Relaxed structures: amorphous Mg0.7Al0.3O0.84N0.21 on 4H-SiC

The learned potential PET-MAD made the insulator by melting and quenching. DFT then relaxed each cell, the stacks only partly.

A periodic stack with two interfaces, and hydrogen caps where the channel is cut (Al18C120H24Mg42N14O60Si120), relaxed in r2SCAN:
398
Lattice="9.2284 5.328 0 -9.2284 5.328 0 0 0 45.6067" pbc="T T T"
Si -3.075 5.288 0.019
Si 6.133 5.296 0.021
Si -6.172 5.368 0.011
Si 3.052 5.356 0.009
Si -1.563 7.98 0.007
Si 4.614 7.983 0.009
C -0.02 1.768 0.59
C 3.068 1.786 0.628
C -4.633 4.436 0.609
C -1.539 4.431 0.626
C 1.525 4.442 0.591
C 4.587 4.445 0.626
C -3.072 7.075 0.628
C -0.009 7.104 0.594
C 3.064 7.121 0.618
C 6.129 7.081 0.621
C -1.55 9.752 0.621
C 1.525 9.766 0.591
Si -0.002 1.775 2.482
Si 3.072 1.779 2.501
Si -7.693 4.441 2.503
Si -4.617 4.44 2.512
Si -1.535 4.437 2.508
Si 1.536 4.435 2.494
Si 4.606 4.441 2.51
Si 7.688 4.439 2.515
Si -3.074 7.096 2.512
Si -0.002 7.103 2.506
Si 3.075 7.106 2.515
Si 6.149 7.098 2.507
C -1.538 0.888 3.142
C 1.538 0.888 3.142
C -6.152 3.552 3.142
C -3.076 3.552 3.142
C 0 3.552 3.142
C 3.076 3.552 3.142
C 6.152 3.552 3.142
C -4.614 6.216 3.142
C -1.538 6.216 3.142
C 1.538 6.216 3.142
C 4.614 6.216 3.142
C 0 8.88 3.142
Si -1.538 0.888 5.036
Si 1.538 0.888 5.036
Si -6.152 3.552 5.036
Si -3.076 3.552 5.036
Si 0 3.552 5.036
Si 3.076 3.552 5.036
Si 6.152 3.552 5.036
Si -4.614 6.216 5.036
Si -1.538 6.216 5.036
Si 1.538 6.216 5.036
Si 4.614 6.216 5.036
Si 0 8.88 5.036
C -3.076 1.776 5.666
C 0 1.776 5.666
C 3.076 1.776 5.666
C -7.69 4.44 5.666
C -4.614 4.44 5.666
C -1.538 4.44 5.666
C 1.538 4.44 5.666
C 4.614 4.44 5.666
C 7.69 4.44 5.666
C -3.076 7.104 5.666
C 0 7.104 5.666
C 3.076 7.104 5.666
Si -3.076 1.776 7.554
Si 0 1.776 7.554
Si 3.076 1.776 7.554
Si -7.69 4.44 7.554
Si -4.614 4.44 7.554
Si -1.538 4.44 7.554
Si 1.538 4.44 7.554
Si 4.614 4.44 7.554
Si 7.69 4.44 7.554
Si -3.076 7.104 7.554
Si 0 7.104 7.554
Si 3.076 7.104 7.554
C 0 0 8.178
C -4.614 2.664 8.178
C -1.538 2.664 8.178
C 1.538 2.664 8.178
C 4.614 2.664 8.178
C -6.152 5.328 8.178
C -3.076 5.328 8.178
C 0 5.328 8.178
C 3.076 5.328 8.178
C 6.152 5.328 8.178
C -1.538 7.992 8.178
C 1.538 7.992 8.178
Si 0 0 10.071
Si -4.614 2.664 10.071
Si -1.538 2.664 10.071
Si 1.538 2.664 10.071
Si 4.614 2.664 10.071
Si -6.152 5.328 10.071
Si -3.076 5.328 10.071
Si 0 5.328 10.071
Si 3.076 5.328 10.071
Si 6.152 5.328 10.071
Si -1.538 7.992 10.071
Si 1.538 7.992 10.071
C -3.076 1.776 10.702
C 0 1.776 10.702
C 3.076 1.776 10.702
C -7.69 4.44 10.702
C -4.614 4.44 10.702
C -1.538 4.44 10.702
C 1.538 4.44 10.702
C 4.614 4.44 10.702
C 7.69 4.44 10.702
C -3.076 7.104 10.702
C 0 7.104 10.702
C 3.076 7.104 10.702
H -3.076 1.776 11.772
H 0 1.776 11.772
H 3.076 1.776 11.772
H -7.69 4.44 11.772
H -4.614 4.44 11.772
H -1.538 4.44 11.772
H 1.538 4.44 11.772
H 4.614 4.44 11.772
H 7.69 4.44 11.772
H -3.076 7.104 11.772
H 0 7.104 11.772
H 3.076 7.104 11.772
H -3.076 1.776 15.632
H 0 1.776 15.632
H 3.076 1.776 15.632
H -7.69 4.44 15.632
H -4.614 4.44 15.632
H -1.538 4.44 15.632
H 1.538 4.44 15.632
H 4.614 4.44 15.632
H 7.69 4.44 15.632
H -3.076 7.104 15.632
H 0 7.104 15.632
H 3.076 7.104 15.632
C -3.076 1.776 16.702
C 0 1.776 16.702
C 3.076 1.776 16.702
C -7.69 4.44 16.702
C -4.614 4.44 16.702
C -1.538 4.44 16.702
C 1.538 4.44 16.702
C 4.614 4.44 16.702
C 7.69 4.44 16.702
C -3.076 7.104 16.702
C 0 7.104 16.702
C 3.076 7.104 16.702
Si 0 0 17.333
Si -4.614 2.664 17.333
Si -1.538 2.664 17.333
Si 1.538 2.664 17.333
Si 4.614 2.664 17.333
Si -6.152 5.328 17.333
Si -3.076 5.328 17.333
Si 0 5.328 17.333
Si 3.076 5.328 17.333
Si 6.152 5.328 17.333
Si -1.538 7.992 17.333
Si 1.538 7.992 17.333
C 0 0 19.227
C -4.614 2.664 19.227
C -1.538 2.664 19.227
C 1.538 2.664 19.227
C 4.614 2.664 19.227
C -6.152 5.328 19.227
C -3.076 5.328 19.227
C 0 5.328 19.227
C 3.076 5.328 19.227
C 6.152 5.328 19.227
C -1.538 7.992 19.227
C 1.538 7.992 19.227
Si -3.076 1.776 19.85
Si 0 1.776 19.85
Si 3.076 1.776 19.85
Si -7.69 4.44 19.85
Si -4.614 4.44 19.85
Si -1.538 4.44 19.85
Si 1.538 4.44 19.85
Si 4.614 4.44 19.85
Si 7.69 4.44 19.85
Si -3.076 7.104 19.85
Si 0 7.104 19.85
Si 3.076 7.104 19.85
C -3.076 1.776 21.738
C 0 1.776 21.738
C 3.076 1.776 21.738
C -7.69 4.44 21.738
C -4.614 4.44 21.738
C -1.538 4.44 21.738
C 1.538 4.44 21.738
C 4.614 4.44 21.738
C 7.69 4.44 21.738
C -3.076 7.104 21.738
C 0 7.104 21.738
C 3.076 7.104 21.738
Si -1.538 0.888 22.369
Si 1.538 0.888 22.369
Si -6.152 3.552 22.369
Si -3.076 3.552 22.369
Si 0 3.552 22.369
Si 3.076 3.552 22.369
Si 6.152 3.552 22.369
Si -4.614 6.216 22.369
Si -1.538 6.216 22.369
Si 1.538 6.216 22.369
Si 4.614 6.216 22.369
Si 0 8.88 22.369
C -1.538 0.888 24.262
C 1.538 0.888 24.262
C -6.152 3.552 24.262
C -3.076 3.552 24.262
C 0 3.552 24.262
C 3.076 3.552 24.262
C 6.152 3.552 24.262
C -4.614 6.216 24.262
C -1.538 6.216 24.262
C 1.538 6.216 24.262
C 4.614 6.216 24.262
C 0 8.88 24.262
Si -3.071 1.778 24.904
Si -0.004 1.775 24.902
Si -7.684 4.443 24.9
Si -4.61 4.436 24.89
Si -1.535 4.438 24.908
Si 1.534 4.432 24.895
Si 4.614 4.434 24.902
Si 7.691 4.449 24.885
Si -6.152 7.1 24.903
Si -3.078 7.108 24.882
Si 0.009 7.106 24.884
Si 3.079 7.1 24.886
C -3.062 1.781 26.809
C -0.007 1.773 26.787
C -4.589 4.425 26.778
C 1.524 4.417 26.798
C 4.618 4.424 26.802
C -7.667 4.452 26.811
C -1.529 4.45 26.831
C 7.702 4.469 26.77
C -6.144 7.094 26.802
C -3.062 7.116 26.758
C 0.031 7.124 26.8
C 3.089 7.09 26.77
Si 0.016 0.016 27.431
Si 1.524 2.621 27.422
Si -3.078 5.347 27.399
Si 0.009 5.346 27.376
Si 3.071 5.292 27.436
Si 6.15 5.331 27.406
Si -4.599 7.973 27.427
Si -1.531 8.032 27.351
Si 1.588 8.017 27.382
Si 4.631 7.976 27.389
Si -1.529 2.659 27.511
Si -6.101 5.317 27.453
O 6.14 5.336 29.049
O -3.128 5.522 29.031
O -1.496 8.119 28.975
O 1.478 2.543 29.087
O -1.473 2.72 29.122
O -9.197 5.327 29.073
N 2.979 5.263 29.141
O 0.063 5.507 29.127
O -4.649 7.843 29.083
O 4.526 7.91 29.072
O 1.775 7.967 29.118
N -5.977 5.23 29.179
Al 1.618 6.273 29.764
Al -5.93 3.574 29.895
Mg 7.687 4.498 29.857
Mg -1.655 6.535 29.939
Mg 4.631 6.116 29.957
Mg 3.021 3.338 30.103
Mg -0.071 3.631 30.064
Mg -7.646 5.986 30.139
Al -4.546 6.274 30.07
O -5.832 6.85 31.291
O -3.22 6.348 31.393
O 1.339 3.769 31.486
O 2.013 6.544 31.456
O -5.455 3.692 31.598
O -1.325 4.052 31.728
O 3.97 4.346 31.697
O 7.157 4.463 31.747
O -8.027 4.793 31.837
O -0.723 6.943 31.753
Mg -2.446 2.498 32.021
O 5.182 6.597 31.961
Al 2.333 5.001 32.238
Al -1.833 5.627 32.234
Al 5.555 4.871 32.357
Mg 1.029 7.992 32.49
Mg -6.401 5.514 32.734
Mg 3.922 2.704 32.848
Mg 8.787 5.154 32.779
Al 4.221 7.928 32.899
Mg 0.091 3.202 32.987
Mg -1.945 8.078 32.992
O -1.074 1.593 33.074
O 5.592 3.73 33.719
O -3.493 3.054 33.771
O 2.476 1.939 33.88
O 2.209 4.824 33.936
O -2.05 5.96 33.92
O 2.763 7.712 33.873
O -0.315 8.832 33.892
O -5.442 5.059 34.633
Mg -3.536 4.805 34.699
Mg -1.866 2.13 34.85
Mg 1.665 3.297 35.049
N -0.355 3.586 35.109
Al -0.923 5.321 35.268
Mg 2.38 6.201 35.296
Mg 2.668 9.014 35.393
O 0.314 6.588 35.527
Mg -5.941 6.689 35.598
Al -0.144 8.343 35.592
Mg 5.803 4.185 35.724
O 6.597 6.142 36.194
O -2.401 5.191 36.291
O -4.455 7.798 36.347
O 3.894 5.019 36.399
O -1.715 8.435 36.436
O 3.036 7.557 36.688
N 1.036 9.37 36.672
N 2.056 2.47 36.889
Mg 4.722 6.732 37.052
Mg -2.864 6.942 37.075
Mg 0.168 3.211 37.32
Al 3.551 3.498 37.276
Al 1.904 8.19 37.872
Al 7.109 6.497 37.955
Mg -2.543 4.356 38.104
Mg -7.937 5.98 38.105
Mg -0.739 9.123 38.053
O -0.449 1.608 38.322
N -3.343 2.454 38.382
O -0.604 4.392 38.727
N -3.4 6.119 38.833
O 0.587 7.397 38.776
O 7.016 4.944 38.857
N 4.046 3.443 39.061
Al -4.938 6.968 39.091
O 0.44 9.87 39.419
O -6.36 6.026 39.455
O 2.782 8.49 39.5
Mg 0.292 5.785 39.869
Mg -4.139 2.653 40.21
Mg 5.879 4.044 40.206
Mg -0.299 3.222 40.32
Mg 8.342 5.563 40.345
Al 1.027 8.46 40.312
Al 3.153 4.19 40.513
Al -6.105 4.648 40.511
Mg -3.033 5.562 40.71
N 1.453 4.529 41.056
O -0.186 1.64 41.517
N -4.611 4.397 41.537
O 0.332 7.292 41.465
O -1.664 4.433 41.652
N 4.514 4.389 41.698
O 7.438 4.369 41.732
O 1.742 9.637 41.652
O -3.046 7.154 41.821
O 5.935 7.222 41.772
Al -3.044 3.445 42.805
Mg 1.414 6.094 42.776
Al -3.175 8.78 42.834
Mg 1.286 0.908 42.859
Mg 4.73 6.09 42.905
Mg -1.607 6.181 42.925
Mg 7.559 6.235 42.867
Mg -0.111 8.844 42.866
Mg -0.096 3.502 42.96
Mg -4.525 6.196 43.022
Mg -6.136 3.666 43.072
Mg 3.152 3.639 43.158
N 1.536 2.665 43.805
O -4.632 2.675 43.925
N -1.709 2.683 43.87
O -3.089 5.175 43.942
O -6.184 5.391 43.943
O -0.048 5.376 43.913
O 3.029 5.482 43.933
N -4.503 7.994 43.912
O -1.579 7.979 43.929
O 1.541 7.963 43.905
O -0.065 10.57 43.92
O 6.15 5.186 43.959
Si 1.528 2.648 45.495
Si -1.575 2.652 45.536
Si -0.015 5.319 45.598
Si 9.202 5.326 45.592
Si -4.608 7.981 45.582
Si 1.528 7.985 45.586

A periodic stack with two interfaces, and hydrogen caps where the channel is cut (Al18C120H24Mg42N14O60Si120), relaxed in r2SCAN:
398
Lattice="9.2284 5.328 0 -9.2284 5.328 0 0 0 45.3617" pbc="T T T"
Si 6.135 5.247 0.008
Si -6.151 5.304 0.031
Si 1.533 7.954 0.04
Si -1.52 2.621 0.087
Si 0.038 5.293 0.086
C 0.007 1.726 0.614
C -4.583 4.41 0.563
C 1.562 4.396 0.605
C 4.606 4.374 0.595
C -6.167 7.073 0.642
C -3.077 7.054 0.579
C -0.016 7.08 0.63
C 3.085 7.074 0.609
C 6.154 7.053 0.61
C -1.537 9.735 0.622
C 1.544 9.729 0.637
C -1.515 4.404 0.66
Si 0.006 1.764 2.511
Si 3.074 1.776 2.509
Si -4.606 4.436 2.492
Si -1.536 4.437 2.537
Si 1.548 4.428 2.507
Si 4.61 4.423 2.492
Si -3.08 7.094 2.491
Si -0.006 7.103 2.524
Si 3.081 7.099 2.504
Si 6.15 7.092 2.513
Si -1.538 9.762 2.512
Si 1.538 9.763 2.518
C -1.538 0.888 3.142
C 1.538 0.888 3.142
C -6.152 3.552 3.142
C -3.076 3.552 3.142
C 0 3.552 3.142
C 3.076 3.552 3.142
C 6.152 3.552 3.142
C -4.614 6.216 3.142
C -1.538 6.216 3.142
C 1.538 6.216 3.142
C 4.614 6.216 3.142
C 0 8.88 3.142
Si -1.538 0.888 5.036
Si 1.538 0.888 5.036
Si -6.152 3.552 5.036
Si -3.076 3.552 5.036
Si 0 3.552 5.036
Si 3.076 3.552 5.036
Si 6.152 3.552 5.036
Si -4.614 6.216 5.036
Si -1.538 6.216 5.036
Si 1.538 6.216 5.036
Si 4.614 6.216 5.036
Si 0 8.88 5.036
C -3.076 1.776 5.666
C 0 1.776 5.666
C 3.076 1.776 5.666
C -7.69 4.44 5.666
C -4.614 4.44 5.666
C -1.538 4.44 5.666
C 1.538 4.44 5.666
C 4.614 4.44 5.666
C 7.69 4.44 5.666
C -3.076 7.104 5.666
C 0 7.104 5.666
C 3.076 7.104 5.666
Si -3.076 1.776 7.554
Si 0 1.776 7.554
Si 3.076 1.776 7.554
Si -7.69 4.44 7.554
Si -4.614 4.44 7.554
Si -1.538 4.44 7.554
Si 1.538 4.44 7.554
Si 4.614 4.44 7.554
Si 7.69 4.44 7.554
Si -3.076 7.104 7.554
Si 0 7.104 7.554
Si 3.076 7.104 7.554
C 0 0 8.178
C -4.614 2.664 8.178
C -1.538 2.664 8.178
C 1.538 2.664 8.178
C 4.614 2.664 8.178
C -6.152 5.328 8.178
C -3.076 5.328 8.178
C 0 5.328 8.178
C 3.076 5.328 8.178
C 6.152 5.328 8.178
C -1.538 7.992 8.178
C 1.538 7.992 8.178
Si 0 0 10.071
Si -4.614 2.664 10.071
Si -1.538 2.664 10.071
Si 1.538 2.664 10.071
Si 4.614 2.664 10.071
Si -6.152 5.328 10.071
Si -3.076 5.328 10.071
Si 0 5.328 10.071
Si 3.076 5.328 10.071
Si 6.152 5.328 10.071
Si -1.538 7.992 10.071
Si 1.538 7.992 10.071
C -3.076 1.776 10.702
C 0 1.776 10.702
C 3.076 1.776 10.702
C -7.69 4.44 10.702
C -4.614 4.44 10.702
C -1.538 4.44 10.702
C 1.538 4.44 10.702
C 4.614 4.44 10.702
C 7.69 4.44 10.702
C -3.076 7.104 10.702
C 0 7.104 10.702
C 3.076 7.104 10.702
H -3.076 1.776 11.772
H 0 1.776 11.772
H 3.076 1.776 11.772
H -7.69 4.44 11.772
H -4.614 4.44 11.772
H -1.538 4.44 11.772
H 1.538 4.44 11.772
H 4.614 4.44 11.772
H 7.69 4.44 11.772
H -3.076 7.104 11.772
H 0 7.104 11.772
H 3.076 7.104 11.772
H -3.076 1.776 15.632
H 0 1.776 15.632
H 3.076 1.776 15.632
H -7.69 4.44 15.632
H -4.614 4.44 15.632
H -1.538 4.44 15.632
H 1.538 4.44 15.632
H 4.614 4.44 15.632
H 7.69 4.44 15.632
H -3.076 7.104 15.632
H 0 7.104 15.632
H 3.076 7.104 15.632
C -3.076 1.776 16.702
C 0 1.776 16.702
C 3.076 1.776 16.702
C -7.69 4.44 16.702
C -4.614 4.44 16.702
C -1.538 4.44 16.702
C 1.538 4.44 16.702
C 4.614 4.44 16.702
C 7.69 4.44 16.702
C -3.076 7.104 16.702
C 0 7.104 16.702
C 3.076 7.104 16.702
Si 0 0 17.333
Si -4.614 2.664 17.333
Si -1.538 2.664 17.333
Si 1.538 2.664 17.333
Si 4.614 2.664 17.333
Si -6.152 5.328 17.333
Si -3.076 5.328 17.333
Si 0 5.328 17.333
Si 3.076 5.328 17.333
Si 6.152 5.328 17.333
Si -1.538 7.992 17.333
Si 1.538 7.992 17.333
C 0 0 19.227
C -4.614 2.664 19.227
C -1.538 2.664 19.227
C 1.538 2.664 19.227
C 4.614 2.664 19.227
C -6.152 5.328 19.227
C -3.076 5.328 19.227
C 0 5.328 19.227
C 3.076 5.328 19.227
C 6.152 5.328 19.227
C -1.538 7.992 19.227
C 1.538 7.992 19.227
Si -3.076 1.776 19.85
Si 0 1.776 19.85
Si 3.076 1.776 19.85
Si -7.69 4.44 19.85
Si -4.614 4.44 19.85
Si -1.538 4.44 19.85
Si 1.538 4.44 19.85
Si 4.614 4.44 19.85
Si 7.69 4.44 19.85
Si -3.076 7.104 19.85
Si 0 7.104 19.85
Si 3.076 7.104 19.85
C -3.076 1.776 21.738
C 0 1.776 21.738
C 3.076 1.776 21.738
C -7.69 4.44 21.738
C -4.614 4.44 21.738
C -1.538 4.44 21.738
C 1.538 4.44 21.738
C 4.614 4.44 21.738
C 7.69 4.44 21.738
C -3.076 7.104 21.738
C 0 7.104 21.738
C 3.076 7.104 21.738
Si -1.538 0.888 22.369
Si 1.538 0.888 22.369
Si -6.152 3.552 22.369
Si -3.076 3.552 22.369
Si 0 3.552 22.369
Si 3.076 3.552 22.369
Si 6.152 3.552 22.369
Si -4.614 6.216 22.369
Si -1.538 6.216 22.369
Si 1.538 6.216 22.369
Si 4.614 6.216 22.369
Si 0 8.88 22.369
C -1.538 0.888 24.262
C 1.538 0.888 24.262
C -6.152 3.552 24.262
C -3.076 3.552 24.262
C 0 3.552 24.262
C 3.076 3.552 24.262
C 6.152 3.552 24.262
C -4.614 6.216 24.262
C -1.538 6.216 24.262
C 1.538 6.216 24.262
C 4.614 6.216 24.262
C 0 8.88 24.262
Si -3.077 1.777 24.913
Si -0.001 1.782 24.895
Si 3.075 1.781 24.871
Si -7.689 4.445 24.901
Si -4.609 4.446 24.893
Si -1.539 4.443 24.89
Si 1.535 4.443 24.898
Si 4.609 4.449 24.899
Si 7.685 4.447 24.9
Si -3.082 7.106 24.898
Si 0 7.107 24.901
Si 3.08 7.112 24.9
C 3.075 1.813 26.738
C -3.085 1.8 26.81
C 0 1.814 26.778
C -7.686 4.476 26.796
C -4.601 4.486 26.788
C -1.539 4.469 26.763
C 1.526 4.468 26.808
C 4.587 4.486 26.8
C 7.672 4.473 26.788
C -3.102 7.133 26.809
C -0.004 7.131 26.802
C 3.083 7.155 26.802
Si -0.011 0.05 27.398
Si -4.601 2.732 27.424
Si 1.55 2.671 27.377
Si 4.576 2.72 27.387
Si -3.046 5.348 27.414
Si -6.141 5.386 27.388
Si -0.025 5.354 27.415
Si 3.043 5.393 27.42
Si -1.557 8.026 27.396
Si 1.54 8.03 27.427
Si -1.542 2.697 27.459
Si 6.131 5.352 27.46
O -0.035 0.059 29.019
O -5.999 5.571 29.011
O -1.595 8.024 29.031
O 1.689 2.613 29.051
N -1.543 2.736 29.143
O 4.488 2.773 29.064
O -4.604 2.877 29.087
O -0.065 5.244 29.083
O -2.909 5.349 29.104
O 5.991 5.355 29.104
O 2.927 5.484 29.083
O 1.529 8.046 29.07
Mg -0.063 8.946 29.793
Mg -3.109 7.211 29.95
Al -1.356 4.323 29.989
Mg 1.513 4.345 30.042
Al -6.135 7.087 30.073
Mg 6.147 7.072 30.075
Mg 3.089 7.474 30.128
Mg -0.036 1.693 30.151
Mg -4.687 4.674 30.222
Mg 4.422 4.775 30.168
O -4.689 6.506 31.076
O 1.721 1.044 31.158
O 3.077 3.691 31.254
O 4.492 6.578 31.266
N 0.05 3.739 31.431
O -2.51 4.39 31.52
O -1.658 1.51 31.624
O -6.086 3.816 31.599
N -0.034 9.249 31.758
O -2.316 7.478 31.861
Al -7.616 4.774 32.033
Mg 7.321 5.068 32.289
Al -1.475 3.017 32.54
Al -2.469 5.812 32.586
Al -0.657 7.813 32.592
Mg 1.551 2.178 32.712
Mg -4.376 7.575 32.664
Mg 4.463 7.895 32.729
Al 3.401 4.331 32.932
O 5.257 4.347 32.874
Al 0.476 4.723 32.93
O -0.683 6.048 33.018
O 2.041 5.496 33.318
O -2.839 2.979 33.794
N -7.792 5.471 33.83
N 3.223 2.793 33.951
O -0.096 3.393 34.006
N -3.459 6.126 34.071
O 7.602 5.338 34.252
O 3.427 8.203 34.347
Mg -5.908 4.812 34.394
O -0.248 8.177 34.365
Mg 5.822 4.585 34.73
Mg 1.802 7.081 34.653
Al -0.023 9.997 34.674
Mg -1.811 7.096 35.127
Mg -2.323 1.649 35.172
Mg 1.999 1.664 35.221
Mg -3.012 4.463 35.289
Mg -4.591 7.318 35.344
O 5.286 6.052 35.88
O -5.772 5.956 35.986
Mg -0.107 3.791 36.119
O -1.422 5.47 36.097
Mg 4.03 7.572 36.138
O -3.065 8.5 36.086
O -0.068 10.09 36.492
O 1.173 2.425 36.706
O -1.557 2.549 36.688
N 2.121 7.064 36.661
O -4.164 3.81 36.834
Mg 1.107 8.651 37.408
Mg -1.635 9.186 37.438
Mg -0.229 1.287 37.494
Mg 5.119 4.993 37.532
Mg -5.519 5.077 37.647
Al -0.955 5.949 37.735
O 0.489 4.866 37.88
Al 2.004 5.807 37.954
Mg -2.726 3.307 38.063
Mg 2.263 2.927 38.189
N 3.37 4.637 38.374
N -0.632 7.656 38.364
N 6.764 5.335 38.807
N -6.909 4.172 38.907
O -1.905 4.973 38.881
O -5.883 6.746 38.935
N 0.318 1.318 39.486
Al -7.313 5.785 39.702
O -3.62 2.807 39.894
O 1.681 6.035 39.935
Mg 1.212 8.108 40.044
Mg -0.141 5.192 40.1
Al 8.226 5.506 40.053
Al 5.814 6.335 40.142
Mg -1.722 7.894 40.128
Al 3.108 4.853 40.197
Mg -5.38 3.826 40.378
Al -4.984 7.295 40.412
Mg -2.691 4.616 40.577
O -4.366 5.592 40.899
O -3.49 8.137 40.901
O -0.479 9.304 40.941
N 2.925 3.231 41.112
O 4.378 5.807 41.097
Mg 0.81 2.449 41.331
O -0.825 3.791 41.4
O 7.14 6.15 41.372
O -1.227 6.392 41.38
O -7.161 6.059 41.51
O 2.487 8.384 41.492
Mg -3.109 6.912 42.545
Mg 4.36 4.202 42.553
Mg -7.58 4.418 42.681
Mg 7.719 4.503 42.672
Mg 3.134 7.08 42.74
Al -6.307 7.002 42.893
Mg -0.098 7.034 42.876
Mg 6.288 6.991 42.938
Al -1.228 4.31 43.033
O -2.719 5.207 43.632
N -4.724 7.749 43.557
O 1.526 2.499 43.666
O 6.139 5.197 43.704
O 3.15 5.355 43.68
O 4.694 7.848 43.671
O -1.595 8.009 43.676
O 0.021 10.472 43.695
O -1.542 2.734 43.787
O 0.01 5.29 43.781
O -6.243 5.378 43.768
O 1.464 7.896 43.75
Si 1.53 2.609 45.313
Si -3.022 5.276 45.308
Si 3.093 5.289 45.308
Si -4.642 7.902 45.257
Si 4.626 7.952 45.317
Si 0.012 10.601 45.326
Si -1.566 7.974 45.353
